Relaxed surfaces of Cu6NB (P-3m1)

Miller indices refer to the conventional cell with roughly a = 2.5 Å, c = 32.5 Å. A slab's termination, or an adsorbate's site, needn't be the most stable one. Unless it was free, the lattice is the bulk crystal's, which may come from another functional.

A (0001) slab (2 B, 12 Cu and 2 N atoms), relaxed in r2SCAN:
16
Lattice="2.5124 0 0 -1.2562 2.1758 0 0 0 43.5419" pbc="T T F"
B 1.256 0.725 7.026
N 0 1.451 7.02
Cu 0 1.451 10.379
Cu 0 0 12.431
Cu 1.256 0.725 14.502
Cu 0 1.451 16.58
Cu 0 0 18.655
Cu 1.256 0.725 20.733
Cu 0 1.451 22.808
Cu 0 0 24.887
Cu 1.256 0.725 26.962
Cu 0 1.451 29.04
Cu 0 0 31.111
Cu 1.256 0.725 33.163
N 1.256 0.725 36.521
B 0 1.451 36.515
